Relaxed crystal structures

Tl2BaI4 (Cmmm), relaxed in r2SCAN:
{"group": "Cmmm", "cell": {"a": 9.778, "b": 14.146, "c": 5.099}, "sites": [["Tl", "4e", 0.25, 0.25, 0], ["Ba", "2c", 0.5, 0, 0.5], ["I", "4g", 0.2606, 0, 0], ["I", "4j", 0, 0.2561, 0.5]]}

Tl2WO4 (Fd-3m), relaxed in r2SCAN:
{"group": "Fd-3m", "origin": 2, "cell": {"a": 10.249}, "sites": [["Tl", "16d", 0.5, 0.5, 0.5], ["W", "8a", 0.125, 0.125, 0.125], ["O", "32e", 0.2256, 0.2256, 0.2256]]}

Tl2BeF4 (P-3m1), relaxed in r2SCAN:
{"group": "P-3m1", "cell": {"a": 5.806, "c": 8.21}, "sites": [["Tl", "1a", 0, 0, 0], ["Tl", "1b", 0, 0, 0.5], ["Tl", "2d", "1/3", "2/3", 0.2072], ["Be", "2d", "1/3", "2/3", 0.692], ["F", "2d", "1/3", "2/3", 0.5036], ["F", "6i", 0.1881, 0.8119, 0.7577]]}

Tl2MgCl4 (Pbam), relaxed in r2SCAN:
{"group": "Pbam", "cell": {"a": 8.403, "b": 11.786, "c": 3.887}, "sites": [["Tl", "4h", 0.0715, 0.3289, 0.5], ["Mg", "2a", 0, 0, 0], ["Cl", "4h", 0.1772, 0.0697, 0.5], ["Cl", "4g", 0.3628, 0.315, 0]]}

Tl2CaF4 (Pbam), relaxed in r2SCAN:
{"group": "Pbam", "cell": {"a": 7.05, "b": 10.567, "c": 3.594}, "sites": [["Tl", "4h", 0.0333, 0.3219, 0.5], ["Ca", "2a", 0, 0, 0], ["F", "4h", 0.1593, 0.0806, 0.5], ["F", "4g", 0.3489, 0.313, 0]]}

Tl2CdF4 (Pbam), relaxed in r2SCAN:
{"group": "Pbam", "cell": {"a": 7.055, "b": 10.403, "c": 3.566}, "sites": [["Tl", "4h", 0.0483, 0.3237, 0.5], ["Cd", "2a", 0, 0, 0], ["F", "4h", 0.1619, 0.0805, 0.5], ["F", "4g", 0.3531, 0.3129, 0]]}

Tl2CdF4 (C2/m), relaxed in r2SCAN:
{"group": "C2/m", "cell": {"a": 11.459, "b": 3.555, "c": 7.391, "beta": 116.24}, "sites": [["Tl", "4i", 0.8207, 0, 0.3116], ["Cd", "2a", 0, 0, 0], ["F", "4i", 0.6108, 0, 0.9593], ["F", "4i", 0.1588, 0, 0.3089]]}

Tl2CdF4 (Pnnm), relaxed in r2SCAN:
{"group": "Pnnm", "cell": {"a": 7.263, "b": 10.879, "c": 3.511}, "sites": [["Tl", "4g", 0.4421, 0.1882, 0], ["Cd", "2a", 0, 0, 0], ["F", "4g", 0.635, 0.4019, 0], ["F", "4g", 0.8192, 0.1612, 0]]}

Tl2CdF4 (C2/m), relaxed in r2SCAN:
{"group": "C2/m", "cell": {"a": 11.077, "b": 3.543, "c": 14.504, "beta": 111.67}, "sites": [["Tl", "4i", 0.8114, 0, 0.1532], ["Tl", "4i", 0.6611, 0, 0.3428], ["Cd", "2a", 0, 0, 0], ["Cd", "2c", 0, 0, 0.5], ["F", "4i", 0.6158, 0, 0.9768], ["F", "4i", 0.1381, 0, 0.1543], ["F", "4i", 0.994, 0, 0.3482], ["F", "4i", 0.6388, 0, 0.5211]]}
